Relaxed surfaces of BiGaTeO6 (P-31c)

Miller indices refer to the conventional cell with roughly a = 5.2 Å, c = 10.0 Å. A slab's termination, or an adsorbate's site, needn't be the most stable one. Unless it was free, the lattice is the bulk crystal's, which may come from another functional.

A (10-10) slab with H added as an adsorbate (4 Bi, 4 Ga, 1 H, 24 O and 4 Te atoms, net moment 1 μB), relaxed in RPBE with the first 24 atoms held:
37
Lattice="5.2726 0 0 0 10.2241 0 0 0 25.1145" pbc="T T F"
O 4.205 1.62 6.061
O 1.067 3.492 6.061
Ga 2.636 2.556 6.375
O 1.557 1.293 7.393
Te 0 2.556 7.426
O 3.715 3.819 7.393
O 4.513 1.51 8.906
O 0.76 3.602 8.906
Bi 2.775 5.119 9.185
O 4.545 6.494 9.185
O 0.727 8.842 9.185
Bi 2.498 10.217 9.185
Ga 0 2.556 10.428
Te 0 7.668 10.503
O 1.707 1.423 10.648
O 3.566 3.689 10.648
O 1.63 6.603 10.806
O 3.643 8.733 10.806
O 4.266 1.491 11.809
O 1.006 3.621 11.809
O 4.343 6.535 11.967
O 0.93 8.801 11.967
Te 2.636 2.556 12.112
Ga 2.636 7.668 12.186
Bi 5.127 5.053 13.393
Bi 5.214 10.09 13.422
O 3.399 3.732 13.527
O 1.871 6.625 13.711
O 3.371 8.698 13.734
O 1.87 1.212 13.789
H 1.975 1.672 14.642
Te 2.586 7.62 15.223
O 1.014 8.874 15.237
O 4.141 6.381 15.266
Ga 5.217 7.625 16.271
O 1.519 6.691 16.591
O 3.65 8.596 16.57

A (10-10) slab with H added as an adsorbate (4 Bi, 4 Ga, 1 H, 24 O and 4 Te atoms, net moment 1 μB), relaxed in RPBE with the first 24 atoms held:
37
Lattice="5.2726 0 0 0 10.2241 0 0 0 25.1145" pbc="T T F"
O 4.205 1.62 6.061
O 1.067 3.492 6.061
Ga 2.636 2.556 6.375
O 1.557 1.293 7.393
Te 0 2.556 7.426
O 3.715 3.819 7.393
O 4.513 1.51 8.906
O 0.76 3.602 8.906
Bi 2.775 5.119 9.185
O 4.545 6.494 9.185
O 0.727 8.842 9.185
Bi 2.498 10.217 9.185
Ga 0 2.556 10.428
Te 0 7.668 10.503
O 1.707 1.423 10.648
O 3.566 3.689 10.648
O 1.63 6.603 10.806
O 3.643 8.733 10.806
O 4.266 1.491 11.809
O 1.006 3.621 11.809
O 4.343 6.535 11.967
O 0.93 8.801 11.967
Te 2.636 2.556 12.112
Ga 2.636 7.668 12.186
O 1.924 1.393 13.442
O 3.253 3.832 13.422
Bi 5.139 5.115 13.453
H 2.453 5.45 13.455
O 1.939 6.299 13.528
Bi 0.148 10.196 13.48
O 3.402 8.685 13.684
O 1.113 8.99 15.225
O 4.435 6.466 15.329
Te 2.782 7.778 15.404
Ga 0.138 7.774 16.407
O 3.875 8.802 16.633
O 1.683 6.999 16.984

A (10-10) slab (4 Bi, 4 Ga, 24 O and 4 Te atoms), relaxed in RPBE with the first 24 atoms held:
36
Lattice="5.2726 0 0 0 10.2241 0 0 0 25.1145" pbc="T T F"
O 4.205 1.62 6.061
O 1.067 3.492 6.061
Ga 2.636 2.556 6.375
O 1.557 1.293 7.393
Te 0 2.556 7.426
O 3.715 3.819 7.393
O 4.513 1.51 8.906
O 0.76 3.602 8.906
Bi 2.775 5.119 9.185
O 4.545 6.494 9.185
O 0.727 8.842 9.185
Bi 2.498 10.217 9.185
Ga 0 2.556 10.428
Te 0 7.668 10.503
O 1.707 1.423 10.648
O 3.566 3.689 10.648
O 1.63 6.603 10.806
O 3.643 8.733 10.806
O 4.266 1.491 11.809
O 1.006 3.621 11.809
O 4.343 6.535 11.967
O 0.93 8.801 11.967
Te 2.636 2.556 12.112
Ga 2.636 7.668 12.186
Bi 0.141 0.01 13.424
O 1.911 1.378 13.428
O 3.364 3.729 13.43
Bi 5.133 5.107 13.431
O 1.874 6.62 13.707
O 3.393 8.715 13.707
O 4.19 6.407 15.22
Te 2.633 7.669 15.186
O 1.076 8.931 15.218
Ga 5.269 7.67 16.238
O 1.566 6.732 16.551
O 3.698 8.606 16.552

A (0001) slab with H added as an adsorbate (4 Bi, 4 Ga, 1 H, 24 O and 4 Te atoms, net moment 1 μB), relaxed in RPBE with the first 25 atoms held:
37
Lattice="5.2726 0 0 0 9.1324 0 0 0 24.6841" pbc="T T F"
Bi 5.25 0.034 6.373
O 4.228 7.554 7.349
O 4.302 1.63 7.413
O 1.57 2.737 7.42
O 1.605 6.408 7.376
O 1.876 9.123 7.355
O 4.637 4.506 7.466
Te 0.037 3.077 8.513
Ga 0.008 6.037 8.463
Te 2.557 7.581 8.531
Ga 2.588 1.566 8.569
O 3.59 6.295 9.545
O 3.26 9.097 9.528
O 3.667 2.862 9.604
O 0.897 1.681 9.687
O 0.744 4.516 9.695
O 0.955 7.495 9.651
Bi 0.026 0.04 11.123
Bi 2.61 4.526 11.061
O 1.892 0.05 12.49
O 1.74 2.885 12.497
O 1.681 6.204 12.533
O 4.242 1.705 12.58
O 4.318 7.404 12.639
O 4.649 4.602 12.656
Ga 5.265 3.006 13.639
Ga 2.603 7.612 13.642
Te 2.536 1.545 13.698
Te 0.07 6.102 13.662
O 0.92 1.78 14.796
O 0.795 4.609 14.822
O 3.683 6.156 14.825
O 0.99 7.35 14.768
O 3.615 3.059 14.903
O 3.283 8.931 14.961
H 4.262 8.967 14.984
Bi 2.67 4.621 15.898

A (0001) slab (4 Bi, 4 Ga, 24 O and 4 Te atoms), relaxed in RPBE with the first 25 atoms held:
36
Lattice="5.2726 0 0 0 9.1324 0 0 0 24.6841" pbc="T T F"
Bi 5.25 0.034 6.373
O 4.228 7.554 7.349
O 4.302 1.63 7.413
O 1.57 2.737 7.42
O 1.605 6.408 7.376
O 1.876 9.123 7.355
O 4.637 4.506 7.466
Te 0.037 3.077 8.513
Ga 0.008 6.037 8.463
Te 2.557 7.581 8.531
Ga 2.588 1.566 8.569
O 3.59 6.295 9.545
O 3.26 9.097 9.528
O 3.667 2.862 9.604
O 0.897 1.681 9.687
O 0.744 4.516 9.695
O 0.955 7.495 9.651
Bi 0.026 0.04 11.123
Bi 2.61 4.526 11.061
O 1.892 0.05 12.49
O 1.74 2.885 12.497
O 1.681 6.204 12.533
O 4.242 1.705 12.58
O 4.318 7.404 12.639
O 4.649 4.602 12.656
Ga 0.048 3.001 13.616
Te 2.599 1.489 13.672
Te 0.079 6.117 13.653
Ga 2.629 7.661 13.723
O 3.271 0.06 14.719
O 1.067 1.829 14.764
O 3.606 2.937 14.771
O 0.761 4.575 14.828
O 3.681 6.144 14.834
O 1.031 7.291 14.808
Bi 2.66 4.532 15.812
